Relaxed crystal structures

SrCu2S2 (I4/mmm), relaxed in r2SCAN:
{"group": "I4/mmm", "cell": {"a": 3.772, "c": 12.515}, "sites": [["Sr", "2a", 0, 0, 0], ["Cu", "4d", 0, 0.5, 0.25], ["S", "4e", 0, 0, 0.3671]]}

BaCu2SeS (P4/nmm), relaxed in r2SCAN:
{"group": "P4/nmm", "origin": 2, "cell": {"a": 3.962, "c": 12.925}, "sites": [["Ba", "2c", 0.25, 0.25, 0.7599], ["Cu", "2a", 0.75, 0.25, 0], ["Cu", "2b", 0.75, 0.25, 0.5], ["S", "2c", 0.25, 0.25, 0.1046], ["Se", "2c", 0.25, 0.25, 0.3827]]}

BaCu2SeS (I4mm), relaxed in r2SCAN:
{"group": "I4mm", "cell": {"a": 3.96, "c": 12.94}, "sites": [["Ba", "2a", 0, 0, 0], ["Cu", "4b", 0, 0.5, 0.2634], ["S", "2a", 0, 0, 0.3644], ["Se", "2a", 0, 0, 0.6428]]}
